Relaxed point defects in SeSiLa2Te2Sr2 (R-3m)

Each is one defect in a periodic cell, named by the atoms that it adds and removes. Nearby atoms may have rearranged, and its site needn't be the most stable one. Unless it was free, the lattice is the bulk crystal's, which may come from another functional.

One Se vacancy (La16Se7Si8Sr16Te16, net moment 1 μB), relaxed in r2SCAN+rVV10:
63
Lattice="2.2545 -11.7149 0 -11.2726 -3.905 0 2.2545 -16.9215 -15.0107" pbc="T T T"
Se -6.773 -24.716 -15.009
Se -4.526 -20.825 -15.009
Sr -6.767 -29.832 -13.176
Sr -4.497 -26.034 -13.235
Sr -0.004 -26.032 -13.233
Sr -6.67 -22.182 -13.177
Sr -2.248 -22.14 -13.235
Sr 2.25 -22.123 -13.233
Sr -0.094 -18.276 -13.176
Sr -4.516 -18.222 -13.232
Te -6.78 -19.533 -11.268
Te 2.255 -19.507 -11.268
Te 0.013 -15.628 -11.27
Te -6.762 -27.302 -11.225
Te -4.482 -23.443 -11.221
Te 0.004 -23.429 -11.241
Te -2.282 -19.543 -11.223
Te -4.508 -15.622 -11.241
La 0 -20.83 -9.16
La -6.763 -16.919 -9.159
La -2.256 -16.922 -9.16
La 2.252 -16.921 -9.16
La -4.496 -13.024 -9.153
La 0.002 -13.02 -9.16
La -6.761 -24.721 -9.15
La -4.519 -20.831 -9.149
Si -6.769 -22.126 -7.498
Si -4.517 -18.219 -7.509
Si 0 -18.224 -7.508
Si -6.763 -14.317 -7.503
Si -2.247 -14.322 -7.502
Si 2.255 -14.318 -7.505
Si -4.509 -10.413 -7.505
Si 0.005 -10.415 -7.513
La -6.765 -19.522 -5.85
La -2.268 -19.518 -5.857
La -9.015 -15.62 -5.851
La -4.508 -15.619 -5.851
La 0 -15.622 -5.852
La -6.764 -11.711 -5.851
La -2.244 -11.71 -5.862
La -0.003 -7.82 -5.861
Te -2.256 -16.919 -3.77
Te -4.481 -12.999 -3.788
Te -6.768 -9.112 -3.77
Te -2.281 -9.098 -3.79
Te -0.001 -5.24 -3.786
Te -6.777 -16.913 -3.741
Te -9.018 -13.035 -3.742
Te 0.017 -13.009 -3.742
Sr -6.669 -14.266 -1.835
Sr -2.248 -14.319 -1.778
Sr -9.014 -10.418 -1.778
Sr -4.516 -10.402 -1.775
Sr -0.093 -10.359 -1.834
Sr -6.76 -6.509 -1.778
Sr -2.267 -6.508 -1.776
Sr 0.003 -2.71 -1.835
Se -6.774 -11.733 0
Se -2.237 -11.716 -0.002
Se -4.509 -7.81 0
Se 0.009 -7.825 -0.002
Se -2.244 -3.887 0
